Relaxed structures: I41/amd Sn(110) on Fm-3m HfB12(110)

12 cells of Sn(110) on 4 of HfB12(110), with [1-1-1] along [1-1-1]; the film is strained by +1.2% and −4.0% in the plane and +1.4% along its normal. The learned potential PET-MAD placed the film on the substrate, for up to three pairs of terminations. DFT then relaxed up to 6 Å on each side of the interface, with the rest of the substrate held and the rest of the film rigid, and the same atoms of each slab alone.

The interface (B192Hf16Sn72), relaxed in r2SCAN+rVV10:
280
Lattice="10.4137 7.3636 0 -10.4137 7.3636 0 0 0 34.56" pbc="T T F"
B 0.958 2.848 6.532
B -4.241 4.519 6.528
B 0.966 4.519 6.528
B 6.172 4.519 6.528
B -8.244 7.362 6.532
B -3.037 7.362 6.532
B 2.17 7.362 6.532
B 7.377 7.362 6.532
B -4.249 10.212 6.532
B 0.958 10.212 6.532
B 6.165 10.212 6.532
B 0.966 11.883 6.528
B -0.619 2.184 6.575
B -5.807 5.2 6.566
B -0.6 5.2 6.566
B 4.606 5.2 6.566
B -5.826 9.548 6.575
B -0.619 9.548 6.575
B 4.588 9.548 6.575
B -0.6 12.563 6.566
B -6.855 6.418 6.925
B -1.648 6.418 6.925
B 3.558 6.418 6.925
B 8.765 6.419 6.925
B -6.857 8.317 6.937
B -1.65 8.317 6.937
B 3.557 8.317 6.937
B 8.763 8.317 6.937
B 1.786 1.474 7.198
B -3.411 5.884 7.207
B 1.796 5.884 7.207
B 7.003 5.884 7.207
B -3.421 8.838 7.198
B 1.786 8.838 7.198
B 6.993 8.838 7.198
B 1.796 13.248 7.207
B -0.379 3.688 7.27
B 4.828 3.688 7.27
B -0.379 11.052 7.27
B 4.828 11.052 7.27
B -9.446 7.361 7.892
B -4.239 7.361 7.892
B 0.968 7.361 7.892
B 6.175 7.361 7.892
B -5.936 7.361 8.069
B -0.729 7.361 8.069
B 4.478 7.361 8.069
B 9.685 7.361 8.069
Hf -2.585 3.681 8.334
Hf 2.622 3.681 8.334
Hf -2.585 11.045 8.334
Hf 2.622 11.045 8.334
B -1.703 1.241 8.896
B -6.913 6.12 8.894
B -1.707 6.12 8.894
B 3.5 6.12 8.894
B -6.91 8.605 8.896
B -1.703 8.605 8.896
B 3.503 8.605 8.896
B -1.707 13.483 8.894
B 1.746 1.273 8.961
B -0.099 3.683 8.966
B 5.108 3.683 8.966
B -3.459 6.088 8.964
B 1.747 6.088 8.964
B 6.954 6.088 8.964
B -3.461 8.637 8.961
B 1.746 8.637 8.961
B 6.953 8.637 8.961
B -0.099 11.047 8.966
B 5.108 11.047 8.966
B 1.747 13.452 8.964
B -0.888 2.39 9.82
B 0.878 2.441 9.8
B -4.331 4.924 9.803
B 0.876 4.924 9.803
B 6.083 4.924 9.803
B -6.099 4.973 9.818
B -0.892 4.973 9.818
B 4.315 4.973 9.818
B -7.811 7.363 9.814
B -2.604 7.363 9.814
B 2.603 7.363 9.814
B 7.81 7.363 9.814
B -6.095 9.754 9.82
B -4.329 9.804 9.8
B -0.888 9.754 9.82
B 0.878 9.805 9.8
B 4.319 9.754 9.82
B 6.085 9.805 9.8
B -0.892 12.336 9.818
B 0.876 12.288 9.803
Hf 0 0 10.692
B -3.439 3.682 10.692
B -1.768 3.682 10.692
B 1.768 3.682 10.692
B 3.439 3.682 10.692
Hf -5.207 7.364 10.692
Hf 0 7.364 10.692
Hf 5.207 7.364 10.692
B -3.439 11.045 10.692
B -1.768 11.045 10.692
B 1.768 11.045 10.692
B 3.439 11.045 10.692
B -7.795 7.363 11.498
B -2.568 7.366 11.479
B 2.613 7.361 11.479
B 7.841 7.36 11.49
B -0.909 2.45 11.61
B 0.869 2.466 11.604
B -6.117 4.927 11.593
B -4.341 4.909 11.587
B -0.908 4.908 11.6
B 0.864 4.897 11.593
B 4.299 4.923 11.587
B 6.07 4.895 11.595
B -6.126 9.801 11.601
B -4.351 9.828 11.59
B -0.906 9.83 11.612
B 0.868 9.833 11.6
B 4.309 9.803 11.585
B 6.077 9.825 11.588
B -0.906 12.268 11.618
B 0.872 12.259 11.608
B -3.487 8.617 12.338
B -1.744 1.274 12.433
B 1.721 1.26 12.385
B -6.945 6.095 12.432
B -3.48 6.112 12.35
B -1.73 6.095 12.401
B 1.715 6.103 12.356
B 3.465 6.097 12.395
B 6.921 6.104 12.358
B -6.954 8.635 12.444
B -1.733 8.638 12.404
B 1.725 8.627 12.363
B 3.479 8.617 12.384
B 6.926 8.617 12.355
B -1.745 13.447 12.432
B 1.726 13.461 12.39
B 5.144 3.682 12.546
B 5.17 11.053 12.526
B -0.036 3.679 12.56
B -0.022 11.053 12.586
Hf -2.662 3.711 13.133
Hf 2.555 3.747 13.094
Hf -2.689 11.027 13.121
Hf 2.602 10.966 13.089
B -9.562 7.362 13.201
B -6.007 7.364 13.184
B -4.334 7.365 13.202
B -0.804 7.363 13.169
B 0.867 7.364 13.195
B 4.388 7.357 13.179
B 6.063 7.359 13.196
B 9.595 7.36 13.195
B -3.43 6.135 14.135
B 1.744 6.136 14.144
B 6.952 6.118 14.137
B -3.431 8.613 14.11
B 1.764 8.586 14.145
B 6.962 8.601 14.13
B -8.656 6.183 14.174
B -1.662 6.225 14.194
B 3.513 6.189 14.181
B 8.722 6.236 14.234
B -6.862 6.259 14.235
B -8.651 8.534 14.181
B -1.657 8.517 14.18
B 3.529 8.53 14.169
B 8.735 8.485 14.24
B 5.068 11.075 14.241
B -0.101 3.664 14.293
B 5.021 3.668 14.275
B -6.863 8.451 14.254
B -0.082 11.052 14.333
B 0.894 2.337 15.028
B -4.271 4.97 15.01
B -2.624 7.387 15.049
B -4.281 9.771 14.983
B 6.13 9.781 14.975
B 0.924 4.979 15.059
B 6.119 4.97 15.057
B -5.962 5.095 15.144
B -0.795 5.059 15.098
B 4.427 5.068 15.106
B 2.586 7.364 15.061
B 7.731 7.365 15.105
B -5.977 9.625 15.141
B -0.756 9.636 15.144
B 0.908 9.72 15.082
B 4.416 9.687 15.06
B 0.895 12.424 15.116
B -0.794 2.282 15.166
B -7.824 7.347 15.175
B -0.774 12.447 15.176
B 3.525 3.629 15.524
Hf 5.227 7.333 15.456
Hf -5.09 7.356 15.484
Hf 0.065 7.401 15.488
B -1.663 10.983 15.455
B 1.852 11.109 15.477
B 3.557 11.096 15.475
Hf 0.039 14.693 15.512
B 1.84 3.68 15.602
B -3.35 11.075 15.637
B -3.334 3.66 15.699
B -1.644 3.652 15.659
Sn 5.478 9.623 17.338
Sn 0.79 2.308 17.446
Sn -4.319 5.142 17.444
Sn 7.65 7.374 17.438
Sn -2.49 7.592 17.359
Sn 2.707 7.566 17.353
Sn -4.787 9.693 17.377
Sn 4.149 4.975 17.509
Sn -0.374 5.144 17.466
Sn -8.048 6.937 17.483
Sn -1.738 11.989 17.511
Sn 2.009 10.389 17.634
Sn -0.519 9.556 18.829
Sn -6.701 4.887 19.403
Sn -1.295 1.467 19.545
Sn 2.151 4.143 19.659
Sn 5.823 6.317 19.718
Sn -7.142 8.644 19.707
Sn -2.144 4.361 19.799
Sn -0.1 13.331 19.786
Sn 1.412 7.28 19.996
Sn -3.752 10.76 20.011
Sn -2.897 7.43 20.268
Sn 4.986 9.453 20.303
Sn 1.046 0.799 21.71
Sn -4.399 4.605 21.736
Sn -1.46 9.823 21.719
Sn -2.359 12.927 21.749
Sn 4.37 3.359 21.831
Sn 0.072 3.707 21.787
Sn 3.6 6.261 21.791
Sn -5.327 7.534 21.785
Sn 2.477 9.475 21.773
Sn 1.867 12.39 21.773
Sn -0.654 6.659 21.935
Sn 7.247 8.501 21.871
Sn 2.653 2.034 23.926
Sn -1.686 2.647 23.926
Sn 6.125 4.488 23.926
Sn 1.786 5.102 23.926
Sn -2.553 5.715 23.926
Sn -6.892 6.329 23.926
Sn 9.596 6.943 23.926
Sn 5.257 7.556 23.926
Sn 0.918 8.17 23.926
Sn -3.421 8.783 23.926
Sn 4.389 10.624 23.926
Sn 0.05 11.238 23.926
Sn 0.489 2.314 26.033
Sn -3.85 2.927 26.033
Sn 3.96 4.768 26.033
Sn -0.379 5.382 26.033
Sn -4.718 5.995 26.033
Sn -9.057 6.609 26.033
Sn 7.432 7.223 26.033
Sn 3.093 7.836 26.033
Sn -1.246 8.45 26.033
Sn -5.585 9.064 26.033
Sn 2.225 10.905 26.033
Sn -2.114 11.518 26.033
Sn -1.253 1.099 28.099
Sn 2.218 3.553 28.099
Sn -2.121 4.167 28.099
Sn -6.46 4.781 28.099
Sn 5.69 6.008 28.099
Sn 1.351 6.622 28.099
Sn -2.988 7.235 28.099
Sn -7.327 7.849 28.099
Sn 4.822 9.076 28.099
Sn 0.483 9.69 28.099
Sn -3.856 10.303 28.099
Sn -0.385 12.758 28.099

The strained slab of I41/amd Sn(110) alone (Sn72), relaxed in r2SCAN+rVV10:
72
Lattice="10.4137 7.3636 0 -10.4137 7.3636 0 0 0 24" pbc="T T F"
Sn -0.009 2.86 6.763
Sn -4.349 3.473 6.763
Sn 3.461 5.314 6.764
Sn -0.878 5.928 6.763
Sn -5.217 6.542 6.763
Sn -9.556 7.154 6.762
Sn 6.932 7.769 6.764
Sn 2.593 8.382 6.763
Sn -1.747 8.996 6.765
Sn -6.086 9.61 6.763
Sn 1.725 11.449 6.762
Sn -2.614 12.063 6.764
Sn 2.132 3.371 8.757
Sn -2.207 3.984 8.756
Sn 5.603 5.826 8.757
Sn 1.264 6.439 8.757
Sn -3.075 7.052 8.757
Sn -7.414 7.666 8.757
Sn 9.075 8.28 8.756
Sn 4.735 8.894 8.756
Sn 0.397 9.507 8.756
Sn -3.944 10.121 8.757
Sn 3.867 11.962 8.755
Sn -0.471 12.575 8.756
Sn 0.768 1.194 10.907
Sn 4.24 3.648 10.907
Sn -0.099 4.262 10.907
Sn -4.439 4.875 10.907
Sn 7.712 6.103 10.906
Sn 3.372 6.716 10.907
Sn -0.967 7.33 10.907
Sn -5.306 7.943 10.907
Sn 6.843 9.171 10.907
Sn 2.504 9.785 10.907
Sn -1.835 10.398 10.907
Sn 1.637 12.853 10.907
Sn 2.716 2.082 13.032
Sn -1.623 2.695 13.032
Sn 6.187 4.536 13.032
Sn 1.848 5.15 13.032
Sn -2.491 5.764 13.032
Sn -6.83 6.377 13.032
Sn 9.659 6.991 13.032
Sn 5.319 7.604 13.032
Sn 0.98 8.218 13.032
Sn -3.359 8.832 13.032
Sn 4.452 10.673 13.032
Sn 0.113 11.286 13.032
Sn 0.552 2.362 15.14
Sn -3.787 2.975 15.14
Sn 4.023 4.816 15.14
Sn -0.316 5.43 15.14
Sn -4.655 6.044 15.14
Sn -8.994 6.657 15.14
Sn 7.494 7.271 15.14
Sn 3.155 7.885 15.14
Sn -1.184 8.498 15.14
Sn -5.523 9.112 15.14
Sn 2.287 10.953 15.14
Sn -2.052 11.566 15.14
Sn -1.19 1.147 17.205
Sn 2.281 3.602 17.205
Sn -2.058 4.215 17.205
Sn -6.397 4.829 17.205
Sn 5.752 6.056 17.205
Sn 1.413 6.67 17.205
Sn -2.926 7.283 17.205
Sn -7.265 7.897 17.205
Sn 4.884 9.124 17.205
Sn 0.545 9.738 17.205
Sn -3.794 10.351 17.205
Sn -0.322 12.806 17.205

The interface (B192Hf16Sn72), relaxed in r2SCAN+rVV10:
280
Lattice="10.4137 7.3636 0 -10.4137 7.3636 0 0 0 34.56" pbc="T T F"
B -3.465 3.676 6.548
B -1.723 3.676 6.549
B 1.742 3.676 6.548
B 3.484 3.676 6.549
B -3.465 11.04 6.548
B -1.723 11.04 6.549
B 1.742 11.04 6.548
B 3.484 11.04 6.549
Hf -10.405 7.362 6.581
Hf -5.198 7.362 6.581
Hf 0.009 7.362 6.581
Hf 5.216 7.362 6.581
B -0.825 2.289 6.821
B 0.835 2.297 6.823
B -6.033 5.064 6.835
B -4.369 5.055 6.843
B -0.826 5.064 6.835
B 0.838 5.055 6.843
B 4.381 5.064 6.835
B 6.045 5.055 6.843
B -6.032 9.653 6.821
B -4.372 9.661 6.823
B -0.825 9.653 6.821
B 0.835 9.661 6.823
B 4.382 9.653 6.821
B 6.042 9.661 6.823
B -0.826 12.428 6.835
B 0.838 12.419 6.843
B -7.818 7.365 6.929
B -2.611 7.365 6.929
B 2.596 7.365 6.929
B 7.803 7.365 6.929
B -0.007 3.675 7.696
B -5.214 11.038 7.696
B -0.007 11.038 7.696
B 5.2 11.039 7.696
B -8.696 6.181 7.795
B -6.914 6.196 7.788
B -3.489 6.181 7.795
B -1.707 6.196 7.788
B 1.718 6.181 7.795
B 3.5 6.196 7.788
B 6.925 6.181 7.795
B 8.707 6.196 7.788
B -8.696 8.546 7.79
B -6.915 8.532 7.785
B -3.489 8.546 7.79
B -1.708 8.532 7.785
B 1.718 8.546 7.79
B 3.499 8.532 7.785
B 6.925 8.546 7.79
B 8.706 8.532 7.785
B -9.569 7.366 8.821
B -6.044 7.365 8.822
B -4.362 7.366 8.821
B -0.837 7.365 8.822
B 0.845 7.366 8.821
B 4.37 7.365 8.822
B 6.052 7.366 8.821
B 9.577 7.365 8.822
Hf -2.601 3.687 8.943
Hf 2.606 3.687 8.943
Hf -2.601 11.051 8.943
Hf 2.606 11.051 8.943
B -5.207 3.682 9.446
B -0.001 3.682 9.446
B 5.206 3.682 9.446
B -0.001 11.045 9.446
B -1.732 1.29 9.577
B 1.734 1.29 9.581
B -6.938 6.078 9.579
B -3.472 6.077 9.582
B -1.732 6.078 9.579
B 1.735 6.077 9.582
B 3.475 6.078 9.579
B 6.942 6.077 9.582
B -6.939 8.654 9.577
B -3.473 8.653 9.581
B -1.732 8.654 9.577
B 1.734 8.653 9.581
B 3.475 8.654 9.577
B 6.941 8.653 9.581
B -1.732 13.441 9.579
B 1.735 13.441 9.582
B -0.88 2.459 10.402
B 0.882 2.461 10.401
B -6.088 4.905 10.4
B -4.325 4.905 10.4
B -0.881 4.905 10.4
B 0.882 4.905 10.4
B 4.325 4.905 10.4
B 6.089 4.905 10.4
B -6.087 9.823 10.402
B -4.325 9.825 10.401
B -0.88 9.823 10.402
B 0.882 9.825 10.401
B 4.327 9.823 10.402
B 6.089 9.825 10.401
B -0.881 12.268 10.4
B 0.882 12.268 10.4
B -7.808 7.366 10.455
B -2.601 7.366 10.455
B 2.606 7.366 10.455
B 7.813 7.366 10.455
Hf -5.207 7.36 11.079
Hf 10.318 7.348 11.159
Hf 0.108 7.377 11.169
Hf 5.212 7.361 11.188
B 3.422 11.026 11.312
B -3.422 11.067 11.314
B -3.442 3.665 11.387
B -1.741 3.691 11.413
B 1.743 3.672 11.416
B 3.444 3.7 11.384
B -1.741 11.041 11.352
B 1.742 11.052 11.353
B 0.837 2.286 12.148
B -0.834 5.077 12.138
B 2.642 7.391 12.15
B -0.84 9.685 12.122
B 0.843 12.405 12.133
B -0.904 2.347 12.193
B 6.092 4.913 12.232
B -4.298 4.956 12.231
B 0.912 5.022 12.191
B 4.333 5.016 12.21
B -7.59 7.335 12.211
B 7.8 7.342 12.151
B -2.835 7.389 12.195
B 0.897 9.725 12.164
B 6.089 9.712 12.217
B -6.122 9.775 12.237
B 4.33 9.826 12.227
B -0.892 12.367 12.164
B -6.11 4.822 12.27
B -4.31 9.895 12.258
B 0.004 3.69 12.923
B -1.634 8.422 12.943
B -0.002 11.043 12.92
B -8.793 6.3 12.987
B -1.635 6.35 12.973
B -8.792 8.367 12.997
B -5.086 3.672 13.124
B 5.1 3.694 13.117
B 1.698 6.247 13.101
B 3.538 6.241 13.084
B 6.9 6.157 13.066
B 8.747 6.218 13.077
B 1.676 8.512 13.072
B 6.884 8.479 13.086
B 8.729 8.486 13.102
B 3.52 8.588 13.054
B -7.075 5.928 13.172
B -3.338 6.02 13.216
B -7.085 8.708 13.231
B -3.344 8.796 13.155
B -6.081 7.3 13.561
B -4.342 7.424 13.553
Hf 2.422 10.904 13.696
Hf -2.436 11.194 13.691
Hf -2.608 3.484 13.791
Hf 2.622 3.889 13.791
B 6.076 7.311 14.277
B 9.593 7.349 14.343
B -9.479 7.351 14.336
B -0.944 7.377 14.275
B 0.801 7.381 14.264
B 4.345 7.423 14.289
B 0.024 3.715 14.552
B -1.943 8.855 14.627
B 0.012 11.019 14.556
B 1.994 1.436 14.712
B -1.987 5.941 14.697
B 1.917 13.229 14.705
B -4.879 3.915 14.836
B 6.958 5.862 14.838
B 3.478 8.892 14.805
B -5.503 10.827 14.826
B -1.731 1.371 14.919
B 3.505 6.03 14.883
B 1.754 6.076 14.942
B -6.741 6.305 14.915
B -3.723 6.536 14.946
B -3.675 8.418 14.895
B 1.731 8.709 14.891
B 6.932 8.688 14.892
B -1.709 13.313 14.883
B -6.684 8.196 14.953
B 1.048 2.778 15.483
B 6.184 4.47 15.504
B -1.034 4.624 15.48
B -0.996 10.075 15.514
B 4.245 10.283 15.479
B -0.841 2.691 15.57
B -6.245 4.627 15.607
B 0.855 4.763 15.569
B 4.336 4.779 15.631
B -4.966 5.59 15.597
B -8.088 7.293 15.614
B 7.776 7.295 15.582
B -2.314 7.445 15.576
B 2.846 7.454 15.595
B -5.427 9.138 15.586
B 0.796 9.935 15.563
B 6.077 9.934 15.624
B -4.151 10.105 15.605
B 0.975 11.971 15.559
B -0.82 12.057 15.601
Sn 2.253 10.834 17.349
Sn -2.42 11.279 17.321
Sn -1.355 8.351 17.509
Sn -0.362 5.251 17.65
Sn 0.375 2.264 17.66
Sn 3.955 4.467 17.831
Sn -8.887 6.921 17.753
Sn 3.066 7.915 17.837
Sn 6.481 10.095 17.85
Sn -4.768 5.748 17.916
Sn 7.554 7.116 17.859
Sn -5.557 8.946 17.916
Sn -7.017 5.126 19.594
Sn 5.295 6.44 19.563
Sn 0.152 10.14 19.629
Sn -0.681 13.153 19.558
Sn 1.812 3.954 19.706
Sn -2.447 4.625 19.719
Sn 1.075 6.989 19.706
Sn -3.282 7.744 19.719
Sn -1.632 1.65 19.757
Sn 4.568 9.518 19.942
Sn -4.149 10.799 19.853
Sn -7.54 8.298 20.031
Sn 0.503 0.68 21.747
Sn 4.04 3.29 21.832
Sn -4.583 4.476 21.83
Sn 7.582 5.679 21.762
Sn 3.227 6.266 21.823
Sn -1.084 6.873 21.785
Sn -5.364 7.377 21.794
Sn 6.719 8.648 21.847
Sn 2.256 9.41 21.805
Sn -1.896 9.912 21.785
Sn 1.478 12.444 21.835
Sn -0.242 3.83 21.862
Sn 2.321 2.03 23.934
Sn -2.018 2.644 23.934
Sn 5.793 4.485 23.934
Sn 1.453 5.098 23.934
Sn -2.886 5.712 23.934
Sn -7.225 6.326 23.934
Sn 9.264 6.939 23.934
Sn 4.925 7.553 23.934
Sn 0.586 8.166 23.934
Sn -3.753 8.78 23.934
Sn 4.057 10.621 23.934
Sn -0.282 11.235 23.934
Sn 0.157 2.31 26.042
Sn 3.628 4.765 26.042
Sn -0.711 5.378 26.042
Sn -5.05 5.992 26.042
Sn 7.1 7.219 26.042
Sn 2.761 7.833 26.042
Sn -1.578 8.447 26.042
Sn -5.917 9.06 26.042
Sn 6.232 10.287 26.042
Sn 1.893 10.901 26.042
Sn -2.446 11.515 26.042
Sn 1.025 13.969 26.042
Sn 1.886 3.55 28.107
Sn -2.453 4.164 28.107
Sn 5.358 6.004 28.107
Sn 1.019 6.618 28.107
Sn -3.32 7.232 28.107
Sn -7.659 7.845 28.107
Sn 8.829 8.459 28.107
Sn 4.49 9.073 28.107
Sn 0.151 9.686 28.107
Sn -4.188 10.3 28.107
Sn 3.622 12.141 28.107
Sn -0.717 12.755 28.107

The interface (B192Hf16Sn72), relaxed in r2SCAN+rVV10:
280
Lattice="10.4137 7.3636 0 -10.4137 7.3636 0 0 0 35.84" pbc="T T F"
B -1.158 2.258 6.889
B -6.366 5.118 6.895
B -1.16 5.118 6.895
B 4.047 5.118 6.895
B -6.365 9.621 6.889
B -1.158 9.621 6.889
B 4.049 9.621 6.889
B -1.16 12.481 6.895
B -0.508 3.687 7.144
B 4.699 3.687 7.144
B -0.508 11.051 7.144
B 4.699 11.051 7.144
B -7.129 6.425 7.458
B -1.922 6.425 7.458
B 3.285 6.425 7.458
B 8.492 6.425 7.458
B -7.119 8.308 7.455
B -1.912 8.308 7.455
B 3.295 8.308 7.455
B 8.502 8.308 7.455
B -5.829 7.364 8.256
B -0.623 7.364 8.256
B 4.584 7.364 8.256
B 9.791 7.364 8.256
B -9.322 7.364 8.379
B -4.115 7.364 8.379
B 1.092 7.364 8.379
B 6.298 7.364 8.379
Hf -2.424 3.685 8.589
Hf 2.783 3.685 8.589
Hf -2.424 11.049 8.589
Hf 2.783 11.049 8.589
B -8.443 6.011 8.825
B -3.236 6.011 8.825
B 1.971 6.011 8.825
B 7.177 6.011 8.825
B -8.444 8.72 8.822
B -3.237 8.72 8.822
B 1.969 8.72 8.822
B 7.176 8.72 8.822
B -0.037 3.684 8.861
B 5.17 3.684 8.861
B -0.037 11.047 8.861
B 5.17 11.047 8.861
B -1.582 1.178 9.177
B -6.79 6.188 9.177
B -1.583 6.188 9.177
B 3.623 6.188 9.177
B -6.789 8.542 9.177
B -1.582 8.542 9.177
B 3.624 8.542 9.177
B -1.583 13.552 9.177
B 1.024 2.576 9.739
B -4.182 4.787 9.739
B 1.024 4.787 9.739
B 6.231 4.787 9.739
B -4.183 9.94 9.739
B 1.024 9.94 9.739
B 6.231 9.94 9.739
B 1.024 12.151 9.739
B -5.958 4.958 9.949
B -0.751 4.958 9.949
B 4.456 4.958 9.949
B -7.99 7.365 9.904
B -2.783 7.365 9.904
B 2.424 7.365 9.904
B 7.63 7.365 9.904
B -0.751 12.322 9.949
B -0.751 2.408 9.951
B -5.957 9.771 9.951
B -0.751 9.771 9.951
B 4.456 9.771 9.951
B -3.356 3.682 10.848
B -1.674 3.684 10.846
B 1.85 3.682 10.848
B 3.533 3.684 10.846
B -3.356 11.045 10.848
B -1.674 11.048 10.846
B 1.85 11.045 10.848
B 3.533 11.048 10.846
Hf -5.314 7.366 10.976
Hf -0.107 7.366 10.976
Hf 5.1 7.366 10.976
Hf 10.307 7.366 10.976
B 0.896 2.409 11.596
B -4.309 4.954 11.595
B 0.897 4.954 11.595
B 6.104 4.954 11.595
B -7.873 7.364 11.597
B -2.666 7.364 11.597
B 2.541 7.364 11.597
B 7.747 7.364 11.597
B -4.311 9.773 11.596
B 0.896 9.773 11.596
B 6.103 9.773 11.596
B 0.897 12.318 11.595
B -0.844 2.417 11.696
B -6.05 4.945 11.695
B -0.843 4.946 11.695
B 4.364 4.946 11.695
B -6.05 9.781 11.696
B -0.844 9.781 11.696
B 4.363 9.781 11.696
B -0.843 12.309 11.695
B -1.722 6.18 12.446
B 3.475 8.596 12.446
B -1.726 1.232 12.521
B 1.692 1.207 12.463
B -6.945 6.102 12.478
B 3.462 6.119 12.548
B 6.913 6.096 12.495
B -6.951 8.574 12.537
B -3.513 8.624 12.488
B -1.751 8.625 12.451
B 6.912 8.611 12.495
B -1.737 13.494 12.501
B 1.708 13.452 12.453
B -5.08 3.694 12.577
B 0.068 3.691 12.555
B 5.186 3.685 12.613
B -3.474 6.106 12.584
B 1.7 6.12 12.584
B 1.726 8.633 12.557
B 0.051 11.043 12.556
Hf 2.634 3.568 13.142
Hf -2.498 3.686 13.174
Hf -2.525 11.063 13.223
Hf 2.58 11.104 13.166
B -9.578 7.291 13.351
B -6.06 7.304 13.388
B 6.03 7.329 13.357
B 9.567 7.337 13.402
B -4.4 7.394 13.404
B -0.886 7.439 13.373
B 0.795 7.393 13.422
B 4.322 7.405 13.431
B 0.156 3.72 14.23
B -1.853 6.207 14.196
B -8.644 8.483 14.21
B 6.871 8.582 14.249
B -1.781 8.725 14.222
B 3.387 8.824 14.159
B 0.023 11.027 14.241
B 1.701 13.365 14.215
B -4.909 3.731 14.29
B 4.975 3.675 14.333
B -6.957 5.986 14.274
B 6.932 6.05 14.293
B -3.523 8.724 14.273
B -3.585 6.24 14.42
B 3.462 6.162 14.369
B -6.902 8.457 14.375
B 1.66 8.544 14.421
B 8.664 8.585 14.359
B -1.73 13.494 14.365
B 1.689 6.357 14.547
B 0.877 2.285 14.917
B -0.969 5.01 14.888
B 4.2 10.139 14.951
B -6.172 4.691 15.116
B -1.007 9.971 15.105
B 0.906 12.168 15.124
B -0.774 2.369 15.187
B 6.07 4.852 15.177
B -7.839 7.188 15.235
B -2.631 7.519 15.237
B 5.897 9.653 15.18
B 0.836 9.819 15.237
B -4.342 9.914 15.175
B -0.944 12.199 15.17
B 4.321 5.015 15.349
B 0.674 5.099 15.341
B 7.739 7.42 15.313
B 2.849 7.541 15.33
B -6.072 9.649 15.308
B -4.443 5.034 15.386
B 1.635 3.651 15.545
B -1.781 3.722 15.646
Hf 5.306 7.291 15.634
B -3.455 3.584 15.73
B 3.311 3.647 15.654
Hf -5.232 7.373 15.726
Hf -0.205 7.462 15.734
Hf 0.071 14.661 15.677
B 1.725 10.993 16.417
B 3.498 10.963 16.362
B -3.623 11.113 16.42
B -1.845 11.103 16.401
B 4.509 9.469 16.549
B 0.746 2.481 16.604
B -0.766 4.893 16.582
B -5.634 4.998 16.792
B 5.508 5.104 16.796
B -8.357 6.729 16.836
B -1.16 9.487 16.828
B -4.891 9.65 16.766
B 1.044 12.629 16.827
B -0.78 3.171 16.894
B 0.716 4.171 16.936
B -2.179 8.011 16.853
B 3.593 8.016 16.906
B 6.377 9.656 16.858
B -0.754 12.546 16.921
B 3.925 4.449 17.043
B -3.996 4.533 17.048
B 7.241 8.062 16.98
B 0.62 9.542 16.968
B -6.512 10.071 16.982
Sn -2.244 5.893 18.004
Sn -8.203 8.814 18
Sn 1.755 7.964 18.183
Sn 8.781 6.822 18.3
Sn 2.14 5.105 18.426
Sn 5.357 7.017 18.425
Sn -3.749 8.515 18.45
Sn -6.838 6.132 18.455
Sn 4.836 10.608 18.584
Sn -0.032 11.057 18.574
Sn -1.85 2.349 18.697
Sn -4.226 11.445 18.834
Sn 0.593 0.678 20.31
Sn -0.979 6.714 20.548
Sn 4.127 2.991 20.64
Sn 0.14 3.819 20.593
Sn -5.361 7.467 20.642
Sn 2.538 9.334 20.634
Sn 1.784 12.412 20.648
Sn -1.833 9.696 20.674
Sn 7.875 5.581 20.785
Sn 3.472 6.206 20.826
Sn 6.809 8.607 20.805
Sn -4.165 4.631 20.919
Sn 2.076 3.282 22.737
Sn -2.04 3.717 22.731
Sn 5.636 5.709 22.747
Sn 1.204 6.394 22.713
Sn -3.063 7.024 22.665
Sn -7.55 7.636 22.714
Sn 9.113 8.114 22.705
Sn 4.622 8.872 22.724
Sn 0.407 9.396 22.688
Sn -4.045 10.052 22.67
Sn 3.887 11.895 22.711
Sn -0.388 12.381 22.722
Sn 0.349 2.105 24.813
Sn 3.82 4.559 24.813
Sn -0.519 5.173 24.813
Sn -4.858 5.786 24.813
Sn 7.291 7.014 24.813
Sn 2.952 7.627 24.813
Sn -1.387 8.241 24.813
Sn -5.726 8.854 24.813
Sn 6.424 10.082 24.813
Sn 2.085 10.695 24.813
Sn -2.254 11.309 24.813
Sn 1.217 13.764 24.813
Sn -1.815 2.385 26.92
Sn 1.656 4.839 26.92
Sn -2.683 5.453 26.92
Sn -7.022 6.066 26.92
Sn 5.127 7.294 26.92
Sn 0.788 7.907 26.92
Sn -3.551 8.521 26.92
Sn -7.89 9.135 26.92
Sn 4.26 10.362 26.92
Sn -0.08 10.975 26.92
Sn -4.418 11.589 26.92
Sn -0.947 14.044 26.92
Sn 0.782 0.556 28.986
Sn 4.253 3.011 28.986
Sn -0.086 3.624 28.986
Sn -4.425 4.238 28.986
Sn 7.724 5.465 28.986
Sn 3.385 6.079 28.986
Sn -0.954 6.693 28.986
Sn -5.293 7.306 28.986
Sn 6.857 8.534 28.986
Sn 2.518 9.147 28.986
Sn -1.822 9.761 28.986
Sn 1.65 12.215 28.986
